Relaxed point defects in Sn4ZrGa2O13 (P2/m)

Each is one defect in a periodic cell, named by the atoms that it adds and removes. Nearby atoms may have rearranged, and its site needn't be the most stable one. Unless it was free, the lattice is the bulk crystal's, which may come from another functional.

O in place of one Sn atom (Ga24O157Sn47Zr12, charge -2), loosely relaxed in r2SCAN:
240
Lattice="0 9.5423 0 -1.4825 0 10.5991 28.6238 0 0.1772" pbc="T T T"
Sn 0.004 1.616 0.016
Sn 0.001 4.802 0.012
Sn 0.004 7.98 0.013
O 21.676 0.005 0.162
O 21.675 3.186 0.163
O 21.676 6.367 0.162
O 26.602 1.612 0.594
O 26.601 4.791 0.594
O 26.601 7.971 0.595
Sn 25.33 0.018 0.817
O 12.537 1.568 0.751
Sn 25.328 3.199 0.818
O 12.554 4.747 0.761
Sn 25.329 6.379 0.817
O 12.539 7.925 0.757
O 24.02 1.605 1.018
O 24.019 4.787 1.019
O 24.02 7.968 1.021
O 0.196 0.025 1.31
O 0.208 3.212 1.302
O 0.205 6.391 1.306
O 3.594 0.004 1.424
Sn 22.023 1.596 1.438
O 17.668 3.165 1.42
O 3.436 3.278 1.418
Sn 22.022 4.777 1.438
O 3.688 6.448 1.415
O 17.669 6.351 1.419
Sn 22.023 7.958 1.438
O 17.665 9.529 1.422
Zr 16.282 1.574 1.506
O 14.974 3.166 1.537
Zr 16.291 4.757 1.504
O 14.973 6.345 1.542
Zr 16.281 7.939 1.506
O 14.961 9.527 1.534
O 8.724 7.678 1.71
O 8.618 1.733 1.776
O 8.561 4.707 1.909
O 20.034 1.587 2.004
O 5.715 1.834 2.019
Sn 7.203 3.089 2.044
Zr 12.918 3.154 2.037
O 20.033 4.768 2.005
Zr 12.917 6.337 2.042
Sn 7.313 6.358 2.04
O 20.034 7.95 2.004
Zr 12.892 9.519 2.033
O 5.931 4.822 2.216
Ga 19.186 3.176 2.457
Ga 19.186 6.359 2.457
Ga 19.184 9.539 2.457
O 6.009 7.978 2.646
O 10.912 9.511 2.642
O 22.255 0.006 2.728
Sn 3.911 1.654 2.678
O 10.969 3.149 2.697
O 22.255 3.187 2.728
Sn 3.95 4.814 2.681
O 10.977 6.307 2.717
O 22.255 6.368 2.728
Sn 3.878 8.014 2.749
O 6.713 9.25 2.75
O 25.632 0.022 2.852
Ga 9.946 1.556 2.917
O 25.626 3.201 2.853
O 25.632 6.38 2.852
Ga 9.973 7.916 2.944
Ga 10.035 4.727 2.993
O 1.866 1.613 3.087
O 1.875 4.834 3.095
O 1.849 7.981 3.103
Sn 0.582 0.036 3.344
O 13.307 1.56 3.328
Sn 0.624 3.22 3.33
O 13.325 4.744 3.332
Sn 0.577 6.389 3.345
O 13.302 7.937 3.33
O 16.594 1.576 3.523
O 16.597 4.756 3.522
O 16.594 7.939 3.523
O 27.91 1.632 3.746
O 27.905 4.791 3.746
O 27.897 7.981 3.75
O 4.098 0.057 4.01
O 4.101 3.247 4.01
O 4.139 6.391 3.998
O 7.489 9.363 4.026
O 7.527 3.146 4.087
O 7.602 6.28 4.084
Sn 25.891 1.612 4.151
Sn 25.886 4.79 4.151
Sn 25.88 7.973 4.151
O 18.832 3.175 4.28
O 18.832 6.357 4.28
O 18.832 9.537 4.28
O 23.852 1.602 4.547
O 23.85 4.785 4.547
O 23.848 7.964 4.547
Ga 16.775 3.167 4.679
Ga 16.775 6.348 4.679
Ga 16.775 9.529 4.68
Sn 22.543 0.011 4.787
O 9.72 1.527 4.8
Sn 22.545 3.19 4.787
O 9.788 4.719 4.849
Sn 22.541 6.37 4.787
O 9.768 7.918 4.82
O 21.237 1.598 4.957
O 21.236 4.777 4.957
O 21.236 7.959 4.957
Ga 7.735 1.593 5.198
O 14.932 3.16 5.226
Ga 7.75 4.713 5.199
O 14.933 6.345 5.225
Ga 7.751 7.816 5.236
O 14.931 9.525 5.225
O 0.955 0.027 5.369
O 26.133 0.022 5.434
Sn 13.584 1.569 5.367
O 0.967 3.21 5.363
O 26.127 3.202 5.437
Sn 13.588 4.749 5.369
O 0.95 6.389 5.37
O 26.131 6.382 5.434
Sn 13.587 7.934 5.367
O 12.264 3.155 5.544
O 12.271 6.34 5.548
O 12.259 9.52 5.536
Ga 19.391 1.59 5.553
Ga 19.391 4.77 5.552
Ga 19.39 7.951 5.553
O 5.899 1.587 5.762
O 5.906 4.772 5.835
O 5.9 7.93 5.805
O 17.396 1.582 5.931
O 17.396 4.763 5.93
O 17.396 7.945 5.931
Sn 4.6 0.005 5.999
Sn 4.6 3.185 6.005
Ga 10.387 6.329 6.05
Sn 4.598 6.363 6.015
Ga 10.36 9.509 6.015
Ga 10.373 3.154 6.053
O 3.273 1.609 6.236
O 3.271 7.957 6.222
O 3.28 4.788 6.275
O 8.293 9.512 6.418
O 8.342 3.163 6.501
O 8.356 6.32 6.504
Sn 1.266 4.798 6.648
O 19.604 0.001 6.701
Sn 1.274 1.618 6.652
O 19.602 3.181 6.702
O 19.603 6.361 6.701
Sn 1.27 7.979 6.653
O 22.945 0.013 6.814
O 22.946 3.193 6.814
O 22.945 6.373 6.814
O -0.782 1.613 7.031
O -0.786 4.796 7.03
O -0.784 7.975 7.037
O 10.595 1.558 7.198
O 10.63 4.748 7.226
O 10.597 7.932 7.211
O 13.949 1.572 7.405
O 13.951 4.753 7.406
O 13.951 7.938 7.405
Sn 26.57 0.022 7.457
Sn 26.57 3.202 7.458
Sn 26.566 6.384 7.457
O 25.263 1.611 7.682
O 25.261 4.79 7.682
O 25.26 7.973 7.674
Ga 17.119 1.576 7.771
Ga 17.121 4.758 7.769
Ga 17.119 7.941 7.77
O 1.453 0.026 7.948
O 1.435 3.212 7.948
O 1.452 6.387 7.944
O 4.895 0.017 7.996
O 4.891 3.166 8.045
Sn 23.262 1.603 8.097
Sn 23.261 4.784 8.097
O 4.883 6.386 8.057
Sn 23.261 7.965 8.096
O 16.281 3.168 8.171
O 16.281 6.349 8.171
O 16.277 9.529 8.173
Ga 7.923 3.179 8.313
Ga 7.947 6.347 8.312
Ga 7.909 9.537 8.256
O 21.268 1.596 8.585
O 21.267 4.776 8.585
O 21.267 7.957 8.584
Sn 19.969 0.003 8.697
O 7.117 1.584 8.728
Zr 14.206 3.163 8.723
Sn 19.968 3.183 8.697
Zr 14.207 6.347 8.722
Sn 19.968 6.364 8.697
O 7.126 7.936 8.72
Zr 14.198 9.527 8.727
O 7.111 4.775 8.771
O 18.631 1.59 8.861
O 18.631 4.771 8.861
O 18.631 7.952 8.86
Zr 10.82 1.571 9.217
O 12.201 3.151 9.184
Zr 10.854 4.753 9.23
O 12.203 6.354 9.184
Zr 10.828 7.937 9.223
O 12.193 9.527 9.189
O 9.496 3.172 9.31
Sn 5.095 4.78 9.326
O 9.502 6.335 9.325
O 9.481 9.524 9.267
O 23.52 0.014 9.384
Sn 5.126 1.571 9.423
O 23.519 3.194 9.384
O 23.519 6.376 9.384
Sn 5.133 7.994 9.371
O 26.868 0.026 9.496
O 26.884 3.207 9.495
O 26.864 6.391 9.495
O 3.07 1.639 9.712
O 3.081 4.794 9.739
O 3.082 7.972 9.703
Sn 1.841 0.028 9.992
O 14.645 1.575 9.98
Sn 1.796 3.213 9.988
O 14.639 4.756 9.979
Sn 1.823 6.4 9.981
O 14.643 7.936 9.98
O 0.51 1.605 10.196
O 0.506 4.829 10.176
O 0.514 7.984 10.198
O 5.484 3.232 10.563
O 5.368 6.365 10.614
O 5.386 9.529 10.569

O in place of one Sn atom (Ga24O157Sn47Zr12, charge -1, atomic moments summing to 0.9 μB), loosely relaxed in r2SCAN:
240
Lattice="0 9.5423 0 -1.4825 0 10.5991 28.6238 0 0.1772" pbc="T T T"
Sn 0.009 1.61 0.019
Sn 0.007 4.793 0.018
Sn 0.009 7.973 0.016
O 21.687 0.005 0.156
O 21.686 3.185 0.156
O 21.687 6.366 0.156
O 26.613 1.607 0.605
O 26.612 4.786 0.607
O 26.612 7.966 0.605
Sn 25.337 0.014 0.82
O 12.52 1.578 0.75
Sn 25.335 3.194 0.819
O 12.544 4.757 0.768
Sn 25.335 6.375 0.82
O 12.514 7.934 0.754
O 24.031 1.602 1.022
O 24.03 4.783 1.021
O 24.031 7.964 1.024
O 0.22 0.02 1.313
O 0.236 3.204 1.307
O 0.232 6.385 1.309
O 3.596 0.004 1.429
Sn 22.032 1.595 1.433
O 3.546 3.246 1.414
O 17.668 3.171 1.42
Sn 22.031 4.776 1.433
O 3.704 6.438 1.418
O 17.669 6.355 1.418
Sn 22.032 7.957 1.434
O 17.666 9.535 1.421
Zr 16.284 1.58 1.503
O 14.967 3.172 1.536
Zr 16.293 4.763 1.502
O 14.966 6.353 1.539
Zr 16.287 7.946 1.502
O 14.954 9.531 1.531
O 8.597 1.69 1.81
O 8.666 7.716 1.756
O 8.567 4.681 1.912
O 20.04 1.59 1.996
Zr 12.926 3.161 2.041
O 20.039 4.771 1.996
Sn 7.324 6.313 2.026
Zr 12.925 6.349 2.042
O 20.039 7.953 1.996
Zr 12.9 9.527 2.024
Sn 7.204 3.055 2.056
O 5.778 1.697 2.183
O 5.942 4.788 2.212
Ga 19.192 0 2.451
Ga 19.193 3.18 2.45
Ga 19.193 6.362 2.451
O 6.013 8.017 2.519
O 10.899 9.514 2.636
O 22.256 0.006 2.725
Sn 3.901 1.64 2.695
O 10.96 3.15 2.694
O 22.257 3.186 2.725
Sn 3.953 4.807 2.689
O 10.952 6.311 2.696
O 22.256 6.367 2.725
Sn 3.844 8.005 2.742
O 6.826 9.198 2.659
O 25.641 0.017 2.857
Ga 9.954 1.561 2.924
O 25.633 3.197 2.857
O 25.637 6.375 2.858
Ga 9.98 7.917 2.935
Ga 10.04 4.724 3.005
O 1.874 1.605 3.104
O 1.889 4.819 3.096
O 1.843 7.976 3.121
O 13.279 1.565 3.333
Sn 0.615 3.212 3.34
O 13.291 4.756 3.339
Sn 0.574 6.377 3.349
O 13.269 7.947 3.334
Sn 0.565 0.029 3.351
O 16.568 1.579 3.52
O 16.569 4.76 3.52
O 16.57 7.942 3.52
O 27.911 1.627 3.751
O 27.911 4.782 3.75
O 27.9 7.971 3.754
O 7.303 9.328 3.923
O 4.155 0.032 3.999
O 4.127 3.239 4.007
O 4.189 6.4 3.983
O 7.541 3.176 4.1
O 7.573 6.298 4.076
Sn 25.884 1.608 4.155
Sn 25.883 4.785 4.155
Sn 25.877 7.967 4.156
O 18.819 3.176 4.269
O 18.819 6.358 4.268
O 18.819 9.538 4.269
O 23.848 1.599 4.548
O 23.847 4.781 4.549
O 23.846 7.962 4.549
Ga 16.765 3.168 4.672
Ga 16.765 6.351 4.671
Ga 16.766 9.531 4.673
Sn 22.538 0.009 4.787
O 9.69 1.523 4.797
Sn 22.541 3.188 4.786
Sn 22.539 6.369 4.787
O 9.71 7.96 4.801
O 9.782 4.741 4.858
O 21.232 1.597 4.959
O 21.232 4.776 4.959
O 21.232 7.958 4.96
O 14.918 3.168 5.22
Ga 7.737 4.741 5.195
O 14.918 6.356 5.219
O 14.917 9.532 5.22
Ga 7.772 1.715 5.312
Ga 7.751 7.787 5.281
O 0.971 0.021 5.369
O 26.146 0.017 5.438
Sn 13.58 1.577 5.367
O 0.982 3.202 5.365
O 26.139 3.197 5.44
Sn 13.586 4.762 5.369
O 0.968 6.381 5.37
O 26.14 6.376 5.438
Sn 13.578 7.946 5.367
Ga 19.378 1.592 5.545
O 12.25 3.167 5.54
Ga 19.379 4.773 5.544
O 12.251 6.355 5.541
Ga 19.378 7.954 5.545
O 12.238 9.533 5.53
O 5.917 1.597 5.761
O 5.907 4.777 5.841
O 5.911 7.926 5.812
O 17.383 1.585 5.92
O 17.383 4.767 5.919
O 17.383 7.949 5.92
Sn 4.611 0.004 5.997
Sn 4.598 3.188 6.009
Sn 4.593 6.365 6.022
Ga 10.352 9.529 6.004
Ga 10.395 3.193 6.078
Ga 10.392 6.337 6.071
O 3.286 1.604 6.221
O 3.28 7.956 6.218
O 3.283 4.788 6.259
O 8.236 9.537 6.377
O 8.339 3.197 6.522
O 8.343 6.326 6.507
Sn 1.266 4.791 6.65
O 19.584 0.003 6.694
Sn 1.28 1.61 6.651
O 19.583 3.183 6.694
O 19.584 6.364 6.693
Sn 1.273 7.973 6.651
O 22.958 0.01 6.813
O 22.958 3.191 6.813
O 22.958 6.372 6.813
O -0.77 1.609 7.042
O -0.776 4.789 7.042
O -0.772 7.969 7.044
O 10.55 1.58 7.195
O 10.609 4.767 7.239
O 10.549 7.951 7.199
O 13.931 1.579 7.4
O 13.929 4.763 7.401
O 13.929 7.946 7.4
Sn 26.576 0.017 7.462
Sn 26.573 3.196 7.463
Sn 26.572 6.378 7.463
O 25.274 1.605 7.69
O 25.273 4.786 7.691
O 25.273 7.969 7.686
Ga 17.123 1.579 7.761
Ga 17.125 4.761 7.759
Ga 17.123 7.944 7.76
O 1.478 0.019 7.946
O 1.468 3.203 7.945
O 1.472 6.381 7.943
O 4.902 0.012 7.987
Sn 23.268 1.601 8.097
O 4.888 3.161 8.054
Sn 23.267 4.781 8.097
O 4.884 6.381 8.067
Sn 23.268 7.963 8.096
O 16.278 3.172 8.16
O 16.277 6.353 8.159
Ga 7.898 9.539 8.241
O 16.273 9.534 8.162
Ga 7.926 3.187 8.342
Ga 7.939 6.347 8.325
O 21.269 1.595 8.57
O 21.269 4.776 8.57
O 21.269 7.957 8.571
Sn 19.972 0.003 8.689
O 7.113 1.592 8.717
Zr 14.209 3.17 8.718
Sn 19.972 3.184 8.689
Zr 14.209 6.356 8.717
Sn 19.972 6.365 8.689
O 7.122 7.939 8.716
Zr 14.2 9.534 8.722
O 7.102 4.775 8.787
O 18.633 1.591 8.852
O 18.633 4.772 8.852
O 18.633 7.953 8.851
Zr 10.82 1.58 9.224
O 12.191 3.159 9.174
O 12.192 6.371 9.179
Zr 10.821 7.95 9.226
O 12.18 9.536 9.179
O 9.491 3.187 9.329
Sn 5.091 4.769 9.341
Zr 10.863 4.765 9.257
O 9.493 6.343 9.327
O 9.465 9.537 9.251
O 23.527 0.011 9.385
Sn 5.125 1.556 9.405
O 23.526 3.192 9.385
O 23.526 6.373 9.385
Sn 5.132 7.994 9.37
O 26.889 0.02 9.501
O 26.896 3.201 9.502
O 26.888 6.382 9.5
O 3.084 1.623 9.737
O 3.093 7.965 9.728
O 3.088 4.791 9.752
Sn 1.837 0.02 9.991
O 14.632 1.582 9.975
Sn 1.805 3.202 9.986
O 14.625 4.763 9.974
Sn 1.82 6.391 9.981
O 14.634 7.944 9.975
O 0.521 1.602 10.201
O 0.521 4.811 10.194
O 0.523 7.976 10.2
O 5.45 3.203 10.589
O 5.399 6.359 10.614
O 5.421 9.528 10.561

O in place of one Sn atom (Ga24O157Sn47Zr12, charge +1, atomic moments summing to 0.8 μB), loosely relaxed in r2SCAN:
240
Lattice="0 9.5423 0 -1.4825 0 10.5991 28.6238 0 0.1772" pbc="T T T"
O 21.683 0.001 0.163
O 21.684 3.181 0.163
Sn 28.618 4.771 0.176
O 21.684 6.362 0.163
O 26.61 1.591 0.598
O 26.611 4.772 0.598
O 26.61 7.952 0.598
Sn 25.324 0 0.813
O 12.518 1.592 0.77
Sn 25.325 3.181 0.814
O 12.528 4.773 0.783
Sn 25.325 6.362 0.814
O 12.517 7.954 0.77
O 24.027 1.591 1.027
O 24.027 4.771 1.026
O 24.026 7.952 1.027
O 0.245 0 1.287
O 0.243 3.18 1.289
O 0.243 6.363 1.289
O 17.659 0.002 1.441
Sn 22.025 1.592 1.438
O 3.632 3.175 1.38
O 17.658 3.184 1.44
Sn 22.026 4.772 1.437
O 3.639 6.369 1.38
O 17.659 6.361 1.44
Sn 22.025 7.952 1.438
O 3.566 9.541 1.389
Zr 16.306 1.592 1.523
Zr 16.302 4.773 1.524
Zr 16.306 7.952 1.523
O 14.955 0.001 1.559
O 14.951 3.181 1.567
O 14.95 6.363 1.567
O 8.563 1.638 1.881
O 8.499 4.77 1.934
O 8.554 7.909 1.892
Zr 12.944 0.001 2.035
O 20.028 1.592 1.996
Zr 12.939 3.18 2.047
O 20.028 4.773 1.995
Zr 12.94 6.366 2.046
O 20.028 7.953 1.996
O 5.84 1.596 2.101
Sn 7.173 3.135 2.066
Sn 7.171 6.392 2.068
O 5.844 7.941 2.106
O 5.894 4.766 2.197
Ga 19.203 0.002 2.464
Ga 19.202 3.183 2.463
Ga 19.202 6.363 2.463
O 10.895 0.001 2.629
O 10.879 3.181 2.63
O 10.874 6.365 2.625
O 22.244 0.001 2.731
Sn 3.871 1.578 2.671
O 22.245 3.182 2.731
Sn 3.894 4.771 2.666
O 22.245 6.362 2.731
Sn 3.868 7.965 2.674
O 7.239 9.513 2.666
O 25.646 0.001 2.849
O 25.646 3.182 2.849
O 25.646 6.361 2.849
Ga 10.021 1.582 2.994
Ga 10.012 4.772 3.006
Ga 10.026 7.964 3
O 1.869 1.589 3.098
O 1.879 4.772 3.081
O 1.867 7.953 3.099
Sn 0.565 0 3.324
Sn 0.574 3.182 3.323
Sn 0.573 6.36 3.324
O 13.229 1.59 3.35
O 13.212 4.774 3.357
O 13.227 7.955 3.351
O 16.558 1.592 3.533
O 16.557 4.773 3.532
O 16.558 7.953 3.532
O 27.908 1.593 3.746
O 27.912 4.771 3.748
O 27.908 7.95 3.746
O 4.188 3.177 3.949
O 4.19 6.365 3.949
O 7.37 9.525 3.933
O 4.213 -0.001 3.957
Sn 25.869 1.591 4.146
O 7.542 3.18 4.088
Sn 25.869 4.772 4.146
O 7.541 6.359 4.088
Sn 25.869 7.952 4.146
O 18.813 0.001 4.278
O 18.815 3.182 4.277
O 18.815 6.363 4.277
O 23.844 1.591 4.547
O 23.844 4.772 4.547
O 23.844 7.953 4.547
Ga 16.774 0.002 4.688
Ga 16.773 3.182 4.688
Ga 16.773 6.363 4.688
Sn 22.534 0.001 4.79
O 9.682 1.544 4.83
Sn 22.534 3.182 4.79
Sn 22.534 6.362 4.79
O 9.684 7.995 4.832
O 9.752 4.771 4.862
O 21.227 1.591 4.966
O 21.227 4.772 4.965
O 21.227 7.953 4.965
O 14.905 0.001 5.213
O 14.902 3.183 5.213
Ga 7.738 4.769 5.208
O 14.902 6.362 5.213
O 1.003 0 5.343
O 1.002 3.18 5.343
O 1.001 6.362 5.343
O 26.154 0 5.426
Sn 13.582 1.59 5.383
Ga 7.778 1.75 5.368
O 26.153 3.181 5.426
Sn 13.58 4.772 5.385
O 26.153 6.361 5.426
Ga 7.777 7.791 5.367
Sn 13.582 7.954 5.383
O 12.236 0.001 5.547
Ga 19.385 1.592 5.556
O 12.237 3.177 5.551
Ga 19.385 4.773 5.555
O 12.237 6.367 5.551
Ga 19.385 7.953 5.556
O 5.921 1.592 5.788
O 5.905 4.771 5.81
O 5.92 7.949 5.791
O 17.374 1.592 5.927
O 17.374 4.773 5.925
O 17.374 7.954 5.927
Sn 4.599 -0.001 5.973
Sn 4.587 3.185 5.963
Sn 4.587 6.356 5.964
Ga 10.386 0.001 6.063
Ga 10.407 3.208 6.113
Ga 10.407 6.336 6.115
O 3.302 1.589 6.226
O 3.287 4.771 6.213
O 3.302 7.952 6.227
O 8.218 0 6.41
O 8.32 3.211 6.546
O 8.32 6.333 6.546
Sn 1.262 1.59 6.623
Sn 1.259 4.771 6.623
Sn 1.262 7.952 6.623
O 19.572 0.001 6.706
O 19.572 3.182 6.706
O 19.572 6.363 6.706
O 22.961 0.001 6.811
O 22.96 3.181 6.811
O 22.96 6.362 6.811
O -0.764 1.591 7.03
O -0.765 4.772 7.031
O -0.765 7.952 7.03
O 10.535 1.59 7.219
O 10.536 7.954 7.22
O 10.59 4.772 7.258
Sn 26.566 0 7.445
O 13.925 1.589 7.414
Sn 26.566 3.181 7.446
O 13.919 4.772 7.415
Sn 26.565 6.362 7.446
O 13.925 7.954 7.414
O 25.276 1.59 7.684
O 25.276 4.771 7.683
O 25.276 7.952 7.684
Ga 17.142 1.591 7.769
Ga 17.146 4.773 7.767
Ga 17.142 7.955 7.77
O 1.505 0 7.92
O 1.509 3.18 7.919
O 1.509 6.363 7.919
O 4.905 0 8.021
O 4.892 3.196 8.02
O 4.892 6.347 8.021
Sn 23.263 1.591 8.094
Sn 23.263 4.772 8.094
Sn 23.263 7.952 8.094
O 16.276 0.002 8.166
O 16.278 3.183 8.164
O 16.278 6.362 8.164
Ga 7.938 0 8.268
Ga 7.95 3.19 8.38
Ga 7.95 6.354 8.38
O 21.268 1.591 8.572
O 21.268 4.772 8.571
O 21.268 7.953 8.572
Zr 14.233 0.001 8.73
Sn 19.973 0.001 8.701
Zr 14.238 3.181 8.726
Sn 19.973 3.181 8.701
Zr 14.238 6.363 8.726
Sn 19.973 6.362 8.701
O 7.1 1.582 8.764
O 7.106 4.772 8.809
O 7.1 7.962 8.767
O 18.633 1.591 8.869
O 18.633 4.772 8.869
O 18.632 7.952 8.869
O 12.188 0.001 9.191
O 12.195 3.171 9.191
O 12.196 6.373 9.191
O 9.477 0 9.281
Sn 5.086 1.615 9.298
Zr 10.854 1.589 9.253
Sn 5.102 4.771 9.34
Zr 10.882 4.772 9.281
Sn 5.086 7.929 9.299
Zr 10.855 7.954 9.253
O 23.531 0 9.381
O 9.498 3.186 9.358
O 23.531 3.181 9.381
O 9.498 6.357 9.358
O 23.531 6.362 9.381
O 26.91 0 9.481
O 26.909 3.182 9.482
O 26.909 6.36 9.482
O 3.109 1.578 9.745
O 3.108 4.772 9.742
O 3.11 7.965 9.746
Sn 1.787 0 9.959
O 14.624 1.592 9.992
Sn 1.803 3.181 9.952
O 14.616 4.772 9.992
Sn 1.804 6.362 9.952
O 14.624 7.952 9.992
O 0.523 1.597 10.172
O 0.53 4.772 10.185
O 0.523 7.945 10.172
O 5.523 0.002 10.572
O 5.458 3.174 10.589
O 5.458 6.368 10.591
Sn 27.133 1.591 10.774
Sn 27.133 7.951 10.774

Ga in place of one O atom (Ga25O155Sn48Zr12, charge +1), loosely relaxed in r2SCAN:
240
Lattice="0 9.5423 0 -1.4825 0 10.5991 28.6238 0 0.1772" pbc="T T T"
Sn -0.004 1.591 0.025
O 7.002 3.16 0.043
Sn -0.002 4.772 0.024
Sn -0.002 7.951 0.024
O 21.688 -0.001 0.178
O 21.688 3.18 0.179
O 21.688 6.361 0.179
O 26.611 1.591 0.616
Ga 9.96 1.748 0.62
O 26.611 4.771 0.616
O 26.611 7.953 0.616
O 12.531 1.597 0.725
Sn 25.325 0 0.834
Sn 25.324 3.181 0.834
O 12.46 4.749 0.795
Sn 25.326 6.361 0.834
O 12.456 7.967 0.797
O 24.026 1.59 1.048
O 24.026 4.772 1.049
O 24.026 7.951 1.049
O 0.242 0 1.318
O 0.242 3.182 1.318
O 0.241 6.362 1.318
O 3.61 3.182 1.426
O 3.605 6.361 1.427
O 3.609 9.539 1.426
O 17.631 0.002 1.455
Zr 16.267 1.587 1.542
Sn 22.023 1.589 1.454
O 17.634 3.172 1.451
Zr 16.294 4.771 1.534
Sn 22.023 4.77 1.454
O 17.639 6.364 1.459
Zr 16.279 7.952 1.538
Sn 22.024 7.952 1.454
O 14.923 3.188 1.574
O 14.924 6.356 1.557
O 14.916 9.535 1.571
O 8.501 4.75 1.944
O 8.504 7.965 1.941
O 20.018 1.587 1.997
O 20.016 4.767 1.996
Zr 12.92 6.36 2.047
O 20.018 7.953 1.996
Zr 12.894 0.01 2.065
Sn 7.128 3.186 2.125
Zr 12.916 3.171 2.071
Sn 7.175 6.36 2.089
Sn 7.14 9.532 2.118
O 5.854 1.586 2.215
O 8.501 1.588 2.157
O 5.861 4.782 2.21
O 5.864 7.94 2.209
Ga 19.189 3.176 2.465
Ga 19.197 6.361 2.467
Ga 19.188 9.541 2.464
O 10.826 0.081 2.636
O 10.815 3.089 2.612
O 10.858 6.359 2.611
Sn 3.856 1.589 2.708
Sn 3.864 4.773 2.712
Sn 3.866 7.949 2.712
O 22.233 0 2.75
O 22.231 3.18 2.75
O 22.226 6.361 2.751
O 25.645 0.001 2.871
O 25.645 3.181 2.871
O 25.643 6.362 2.87
Ga 10.034 4.741 2.993
Ga 10.034 7.978 2.992
O 1.86 1.591 3.133
O 1.862 4.771 3.133
O 1.863 7.952 3.133
O 13.219 1.59 3.362
Sn 0.559 3.182 3.357
O 13.194 4.772 3.357
Sn 0.562 6.362 3.357
O 13.206 7.951 3.351
Sn 0.56 9.541 3.357
O 16.538 1.59 3.544
O 16.548 4.767 3.541
O 16.541 7.952 3.544
Ga 9.959 1.579 3.605
O 27.902 1.59 3.776
O 27.901 4.772 3.775
O 27.901 7.951 3.775
O 4.196 -0.001 3.99
O 4.198 3.18 3.989
O 4.195 6.361 3.995
O 7.499 3.189 4.121
O 7.544 6.36 4.082
O 7.503 9.529 4.117
Sn 25.862 1.591 4.169
Sn 25.862 4.772 4.168
Sn 25.862 7.952 4.168
O 18.806 0 4.284
O 18.807 3.178 4.284
O 18.811 6.36 4.285
O 23.837 1.591 4.562
O 23.836 4.772 4.56
O 23.836 7.952 4.561
Ga 16.769 3.179 4.698
Ga 16.779 6.359 4.694
Ga 16.77 9.541 4.698
Sn 22.529 0 4.808
Sn 22.529 3.181 4.808
O 9.768 4.769 4.845
Sn 22.528 6.362 4.809
O 9.766 7.948 4.845
O 21.221 1.59 4.985
O 21.221 4.77 4.987
O 21.22 7.952 4.987
O 14.899 0.004 5.229
Ga 7.675 1.586 5.235
O 14.896 3.177 5.227
Ga 7.743 4.787 5.222
O 14.909 6.359 5.211
Ga 7.742 7.934 5.225
Sn 13.574 1.589 5.401
O 0.996 3.182 5.378
Sn 13.59 4.777 5.39
O 0.991 6.361 5.379
Sn 13.595 7.945 5.386
O 0.996 9.541 5.378
O 26.146 0 5.451
O 12.236 3.194 5.535
O 26.147 3.182 5.451
O 26.146 6.362 5.451
O 12.239 9.524 5.539
Ga 19.38 1.59 5.561
Ga 19.38 4.77 5.566
O 12.25 6.364 5.55
Ga 19.379 7.952 5.568
O 5.889 1.589 5.871
O 17.369 1.59 5.928
O 5.916 4.766 5.859
O 17.369 4.77 5.932
O 5.916 7.955 5.859
O 17.369 7.951 5.934
Sn 4.582 3.187 6.015
Sn 4.607 6.36 6.02
Sn 4.582 9.535 6.015
Ga 10.417 3.283 6.135
Ga 10.392 6.364 6.075
Ga 10.413 9.443 6.124
O 3.287 1.59 6.259
O 3.293 4.777 6.259
O 3.293 7.944 6.259
O 8.378 0.036 6.462
O 8.384 3.141 6.456
O 8.331 6.357 6.497
O 19.549 0.002 6.725
Sn 1.257 1.59 6.66
O 19.548 3.179 6.725
Sn 1.26 4.772 6.66
O 19.549 6.361 6.726
Sn 1.26 7.95 6.66
O 22.958 0 6.829
O 22.958 3.181 6.829
O 22.958 6.362 6.829
O -0.767 1.591 7.06
O 10.616 1.589 7.109
O -0.766 4.772 7.061
O -0.766 7.952 7.061
O 10.603 4.816 7.255
O 10.582 7.916 7.261
O 13.886 1.589 7.435
O 13.928 4.772 7.423
O 13.936 7.948 7.42
Sn 26.563 0 7.472
Sn 26.563 3.182 7.473
Sn 26.563 6.361 7.472
O 25.275 1.591 7.709
O 25.274 4.771 7.708
O 25.275 7.951 7.708
Ga 17.172 1.588 7.772
Ga 17.159 4.777 7.778
Ga 17.157 7.943 7.78
O 1.51 -0.001 7.956
O 1.51 3.181 7.956
O 1.513 6.361 7.958
Sn 23.262 1.591 8.112
O 4.891 3.185 8.075
Sn 23.262 4.771 8.112
O 4.917 6.36 8.079
Sn 23.263 7.952 8.112
O 4.889 9.536 8.075
O 16.294 0.001 8.166
O 16.295 3.177 8.164
O 16.278 6.359 8.176
Ga 7.96 0.004 8.275
Ga 7.954 3.177 8.264
Ga 7.951 6.359 8.317
O 21.267 1.59 8.583
O 21.266 4.771 8.583
O 21.266 7.952 8.583
Sn 19.976 -0.001 8.717
O 7.105 1.59 8.724
Zr 14.277 3.186 8.734
Sn 19.976 3.181 8.717
Zr 14.233 6.362 8.737
Sn 19.975 6.361 8.718
Zr 14.273 9.533 8.733
O 7.134 4.755 8.775
O 7.137 7.964 8.774
O 18.635 1.589 8.898
O 18.633 4.771 8.896
O 18.633 7.951 8.895
Zr 10.986 1.587 9.129
O 9.546 3.159 9.217
O 12.224 3.21 9.188
O 12.199 6.37 9.242
O 12.22 9.509 9.185
O 9.533 0.038 9.253
Sn 5.106 1.589 9.349
Zr 10.868 4.783 9.285
Zr 10.85 7.945 9.289
O 23.525 0 9.401
O 23.525 3.181 9.401
Sn 5.131 4.765 9.368
O 9.488 6.358 9.351
O 23.526 6.361 9.401
Sn 5.133 7.956 9.367
O 26.913 0 9.508
O 26.914 3.181 9.508
O 26.911 6.362 9.508
O 3.121 1.59 9.796
O 3.133 4.768 9.797
O 3.134 7.954 9.797
O 14.615 1.589 10.002
Sn 1.809 3.182 9.992
O 14.633 4.771 10
Sn 1.82 6.362 9.992
O 14.631 7.951 10.001
Sn 1.81 9.54 9.992
O 0.533 1.59 10.21
O 0.536 4.774 10.206
O 0.536 7.949 10.206
O 5.521 0.018 10.638
O 5.504 6.36 10.628
